Relaxed structures: Sc3Si5

In Sc3Si5, one Si atom in 15 (6-fold site) was replaced by Al, Ga or Ge. All runs used one cell of 24 atoms, in which the atoms and the lattice relaxed.

Sc3Si5 (P31m), relaxed in r2SCAN:
{"group": "P31m", "cell": {"a": 6.302, "c": 3.884}, "sites": [["Sc", "3c", 0, 0.3588, 0], ["Si", "2b", "1/3", "2/3", 0.4996], ["Si", "3c", 0, 0.7475, 0.5003]]}

Sc3Si5 (P31m), relaxed in PBEsol:
{"group": "P31m", "cell": {"a": 6.27, "c": 3.829}, "sites": [["Sc", "3c", 0, 0.359, 0], ["Si", "2b", "1/3", "2/3", 0.4996], ["Si", "3c", 0, 0.7505, 0.5003]]}

Sc3Si5 (P31m), relaxed in HSE06:
{"group": "P31m", "cell": {"a": 6.294, "c": 3.873}, "sites": [["Sc", "3c", 0, 0.3574, 0], ["Si", "2b", "1/3", "2/3", 0.4995], ["Si", "3c", 0, 0.7479, 0.5004]]}

Sc3Si5 (P31m), relaxed in HSEsol:
{"group": "P31m", "cell": {"a": 6.258, "c": 3.831}, "sites": [["Sc", "3c", 0, 0.6419, 0], ["Si", "2b", "1/3", "2/3", 0.5005], ["Si", "3c", 0, 0.2513, 0.4997]]}

Al substituting for Si (6-fold site) in Sc3Si5 (P31m), 1 in 15, relaxed in r2SCAN:
24
Lattice="6.3025 0 3.8765 -3.1518 5.5227 3.8774 -3.1518 -5.5227 3.8774" pbc="T T T"
Sc -1.147 -1.97 3.879
Sc 2.27 0 3.869
Sc -1.147 1.97 3.879
Si -2.332 -4.088 5.811
Si 0.03 -3.697 5.796
Si -3.168 -1.837 5.828
Si 3.14 -1.821 5.819
Si 0.789 -1.401 5.814
Si 4.705 0 5.783
Si 0.789 1.401 5.814
Si -3.168 1.837 5.828
Si 3.14 1.821 5.819
Si 0.03 3.697 5.796
Si -2.332 4.088 5.811
Si -1.622 0 5.856
Sc -1.14 -2.068 7.717
Sc -4.05 0 7.746
Sc -1.14 2.068 7.717
Sc 2.006 -3.458 7.788
Sc 2.241 0 7.772
Sc 2.006 3.458 7.788
Si 0.771 -1.43 9.703
Al -1.456 0 9.687
Si 0.771 1.43 9.703

Al substituting for Si (6-fold site) in Sc3Si5 (P31m), 1 in 15, relaxed in PBEsol:
24
Lattice="6.2705 0 3.8262 -3.1354 5.4896 3.8264 -3.1354 -5.4896 3.8264" pbc="T T T"
Sc -1.141 -1.958 3.828
Sc 2.256 0 3.819
Sc -1.141 1.958 3.828
Si -2.335 -4.091 5.734
Si 0.023 -3.672 5.718
Si 3.126 -1.805 5.744
Si 0.774 -1.373 5.74
Si 4.713 0 5.701
Si 0.774 1.373 5.74
Si 3.126 1.805 5.744
Si 0.023 3.672 5.718
Si -2.335 4.091 5.734
Si -3.145 -1.828 5.753
Si -1.586 0 5.787
Si -3.145 1.828 5.753
Sc -1.135 -2.062 7.62
Sc -4.03 0 7.641
Sc -1.135 2.062 7.62
Sc 1.994 -3.434 7.683
Sc 2.237 0 7.672
Sc 1.994 3.434 7.683
Si 0.767 -1.411 9.575
Al -1.451 0 9.559
Si 0.767 1.411 9.575

Al substituting for Si (6-fold site) in Sc3Si5 (P31m), 1 in 15, relaxed in HSE06:
24
Lattice="6.2945 0 3.8672 -3.1477 5.5146 3.8679 -3.1477 -5.5146 3.8679" pbc="T T T"
Sc -1.142 -1.958 3.869
Sc 2.259 0 3.86
Sc -1.142 1.958 3.869
Si -2.333 -4.091 5.796
Si 0.028 -3.691 5.781
Si -3.162 -1.836 5.814
Si 3.137 -1.819 5.804
Si 0.785 -1.394 5.801
Si -1.614 0 5.845
Si 4.706 0 5.767
Si 0.785 1.394 5.801
Si -3.162 1.836 5.814
Si 3.137 1.819 5.804
Si 0.028 3.691 5.781
Si -2.333 4.091 5.796
Sc -1.135 -2.061 7.7
Sc -4.049 0 7.725
Sc -1.135 2.061 7.7
Sc 2.008 -3.456 7.768
Sc 2.236 0 7.754
Sc 2.008 3.456 7.768
Si 0.77 -1.421 9.679
Al -1.461 0 9.664
Si 0.77 1.421 9.679

Al substituting for Si (6-fold site) in Sc3Si5 (P31m), 1 in 15, relaxed in HSEsol:
24
Lattice="6.2583 0 3.8284 -3.1294 5.4817 3.8288 -3.1294 -5.4817 3.8288" pbc="T T T"
Sc -1.138 -1.951 3.83
Sc 2.25 0 3.822
Sc -1.138 1.951 3.83
Si -2.324 -4.074 5.738
Si 0.026 -3.668 5.723
Si 3.119 -1.807 5.745
Si 0.778 -1.381 5.743
Si 4.687 0 5.706
Si 0.778 1.381 5.743
Si 3.119 1.807 5.745
Si 0.026 3.668 5.723
Si -2.324 4.074 5.738
Si -3.142 -1.825 5.756
Si -1.597 0 5.788
Si -3.142 1.825 5.756
Sc -1.13 -2.053 7.624
Sc -4.022 0 7.647
Sc -1.13 2.053 7.624
Sc 1.993 -3.431 7.688
Sc 2.231 0 7.676
Sc 1.993 3.431 7.688
Si 0.766 -1.411 9.581
Al -1.452 0 9.566
Si 0.766 1.411 9.581

Ga substituting for Si (6-fold site) in Sc3Si5 (P31m), 1 in 15, relaxed in r2SCAN:
24
Lattice="6.3211 0 3.876 -3.161 5.5025 3.8768 -3.161 -5.5025 3.8768" pbc="T T T"
Sc -1.142 -1.966 3.873
Sc 2.265 0 3.88
Sc -1.142 1.966 3.873
Si -2.347 -4.092 5.813
Si 0.005 -3.669 5.803
Si -3.164 -1.836 5.82
Si 3.152 -1.828 5.815
Si 0.795 -1.4 5.816
Si -1.615 0 5.839
Si 4.708 0 5.795
Si 0.795 1.4 5.816
Si -3.164 1.836 5.82
Si 3.152 1.828 5.815
Si 0.005 3.669 5.803
Si -2.347 4.092 5.813
Sc -1.141 -2.025 7.731
Sc -4.059 0 7.742
Sc -1.141 2.025 7.731
Sc 2.018 -3.476 7.778
Sc 2.265 0 7.761
Sc 2.018 3.476 7.778
Si 0.799 -1.414 9.697
Ga -1.527 0 9.69
Si 0.799 1.414 9.697

Ga substituting for Si (6-fold site) in Sc3Si5 (P31m), 1 in 15, relaxed in PBEsol:
24
Lattice="6.2857 0 3.8252 -3.1431 5.4705 3.8256 -3.1431 -5.4705 3.8256" pbc="T T T"
Sc -1.137 -1.957 3.822
Sc 2.255 0 3.828
Sc -1.137 1.957 3.822
Si -2.347 -4.09 5.736
Si 0.003 -3.645 5.726
Si -3.144 -1.826 5.744
Si 3.137 -1.815 5.739
Si 0.781 -1.373 5.74
Si 4.71 0 5.715
Si 0.781 1.373 5.74
Si -3.144 1.826 5.744
Si 3.137 1.815 5.739
Si 0.003 3.645 5.726
Si -2.347 4.09 5.736
Si -1.582 0 5.765
Sc -1.135 -2.018 7.632
Sc -4.032 0 7.641
Sc -1.135 2.018 7.632
Sc 2.005 -3.451 7.672
Sc 2.258 0 7.659
Sc 2.005 3.451 7.672
Si 0.788 -1.389 9.569
Ga -1.515 0 9.563
Si 0.788 1.389 9.569

Ga substituting for Si (6-fold site) in Sc3Si5 (P31m), 1 in 15, relaxed in HSE06:
24
Lattice="6.3124 0 3.867 -3.1567 5.4979 3.8677 -3.1567 -5.4979 3.8677" pbc="T T T"
Sc -1.138 -1.956 3.863
Sc 2.256 0 3.87
Sc -1.138 1.956 3.863
Si -2.347 -4.095 5.799
Si 0.004 -3.663 5.788
Si -3.159 -1.836 5.808
Si 3.148 -1.826 5.801
Si 0.791 -1.392 5.803
Si -1.608 0 5.828
Si 4.707 0 5.779
Si 0.791 1.392 5.803
Si -3.159 1.836 5.808
Si 3.148 1.826 5.801
Si 0.004 3.663 5.788
Si -2.347 4.095 5.799
Sc -1.136 -2.022 7.712
Sc -4.058 0 7.724
Sc 2.257 0 7.744
Sc -1.136 2.022 7.712
Sc 2.018 -3.473 7.76
Sc 2.018 3.473 7.76
Si 0.796 -1.41 9.675
Ga -1.523 0 9.667
Si 0.796 1.41 9.675

Ga substituting for Si (6-fold site) in Sc3Si5 (P31m), 1 in 15, relaxed in HSEsol:
24
Lattice="6.2729 0 3.8289 -3.1368 5.4623 3.8295 -3.1368 -5.4623 3.8295" pbc="T T T"
Sc -1.133 -1.948 3.826
Sc 2.247 0 3.832
Sc -1.133 1.948 3.826
Si -2.337 -4.076 5.742
Si 0.004 -3.64 5.732
Si -3.138 -1.825 5.75
Si 3.13 -1.814 5.744
Si 0.784 -1.378 5.746
Si 4.686 0 5.722
Si 0.784 1.378 5.746
Si -3.138 1.825 5.75
Si 3.13 1.814 5.744
Si 0.004 3.64 5.732
Si -2.337 4.076 5.742
Si -1.591 0 5.771
Sc -1.131 -2.011 7.639
Sc -4.025 0 7.648
Sc -1.131 2.011 7.639
Sc 2.003 -3.449 7.681
Sc 2.251 0 7.667
Sc 2.003 3.449 7.681
Si 0.789 -1.393 9.579
Ga -1.518 0 9.572
Si 0.789 1.393 9.579

Ge substituting for Si (6-fold site) in Sc3Si5 (P31m), 1 in 15, relaxed in r2SCAN:
24
Lattice="6.3352 0 3.8805 -3.1678 5.481 3.8809 -3.1678 -5.481 3.8809" pbc="T T T"
Sc -1.134 -1.954 3.871
Sc 2.247 0 3.881
Sc -1.134 1.954 3.871
Si -2.377 -4.108 5.816
Si -0.031 -3.629 5.814
Si -3.143 -1.833 5.821
Si 3.155 -1.805 5.821
Si 0.791 -1.38 5.827
Si -1.594 0 5.829
Si 4.734 0 5.815
Si 0.791 1.38 5.827
Si -3.143 1.833 5.821
Si 3.155 1.805 5.821
Si -0.031 3.629 5.814
Si -2.377 4.108 5.816
Sc -4.074 0 7.75
Sc 2.026 -3.496 7.77
Sc -1.138 -1.979 7.762
Sc 2.267 0 7.773
Sc -1.138 1.979 7.762
Sc 2.026 3.496 7.77
Si 0.847 -1.458 9.706
Ge -1.578 0 9.705
Si 0.847 1.458 9.706

Ge substituting for Si (6-fold site) in Sc3Si5 (P31m), 1 in 15, relaxed in PBEsol:
24
Lattice="6.3002 0 3.8262 -3.1502 5.4511 3.8264 -3.1502 -5.4511 3.8264" pbc="T T T"
Si 0.777 -1.352 1.908
Si 0.777 1.352 1.908
Sc -1.13 -1.945 3.817
Sc 2.239 0 3.826
Sc -1.13 1.945 3.817
Si -0.028 -3.611 5.733
Si -3.13 -1.821 5.74
Si 3.14 -1.801 5.739
Si 0.779 -1.357 5.744
Si -1.566 0 5.747
Si 4.725 0 5.732
Si 0.779 1.357 5.744
Si -3.13 1.821 5.74
Si 3.14 1.801 5.739
Si -0.028 3.611 5.733
Sc -4.048 0 7.645
Sc 2.014 -3.475 7.66
Sc -1.133 -1.97 7.653
Sc 2.258 0 7.661
Sc -1.133 1.97 7.653
Sc 2.014 3.475 7.66
Si 0.827 -1.417 9.57
Ge -1.546 0 9.57
Si 0.827 1.417 9.57

Ge substituting for Si (6-fold site) in Sc3Si5 (P31m), 1 in 15, relaxed in HSE06:
24
Lattice="6.3257 0 3.8701 -3.1632 5.4732 3.8708 -3.1632 -5.4732 3.8708" pbc="T T T"
Sc -1.13 -1.945 3.861
Sc 2.238 0 3.871
Sc -1.13 1.945 3.861
Si -2.374 -4.102 5.802
Si -0.028 -3.626 5.798
Si -3.142 -1.829 5.806
Si 3.15 -1.805 5.806
Si 0.789 -1.376 5.81
Si -1.59 0 5.814
Si 4.728 0 5.799
Si 0.789 1.376 5.81
Si -3.142 1.829 5.806
Si 3.15 1.805 5.806
Si -0.028 3.626 5.798
Si -2.374 4.102 5.802
Sc -1.133 -1.972 7.74
Sc -4.077 0 7.731
Sc -1.133 1.972 7.74
Sc 2.026 -3.496 7.751
Sc 2.255 0 7.751
Sc 2.026 3.496 7.751
Si 0.84 -1.446 9.681
Ge -1.563 0 9.679
Si 0.84 1.446 9.681

Ge substituting for Si (6-fold site) in Sc3Si5 (P31m), 1 in 15, relaxed in HSEsol:
24
Lattice="6.2872 0 3.8294 -3.1439 5.4391 3.8299 -3.1439 -5.4391 3.8299" pbc="T T T"
Si 0.782 -1.358 1.911
Si 0.782 1.358 1.911
Sc -1.125 -1.937 3.821
Sc 2.23 0 3.83
Sc -1.125 1.937 3.821
Si -0.028 -3.603 5.738
Si -3.124 -1.817 5.745
Si 3.133 -1.797 5.744
Si 0.783 -1.363 5.749
Si 4.705 0 5.739
Si 0.783 1.363 5.749
Si -3.124 1.817 5.745
Si 3.133 1.797 5.744
Si -0.028 3.603 5.738
Si -1.574 0 5.752
Sc 2.012 -3.473 7.667
Sc -1.127 -1.961 7.66
Sc -4.045 0 7.651
Sc 2.248 0 7.668
Sc -1.127 1.961 7.66
Sc 2.012 3.473 7.667
Si 0.83 -1.424 9.578
Ge -1.558 0 9.578
Si 0.83 1.424 9.578
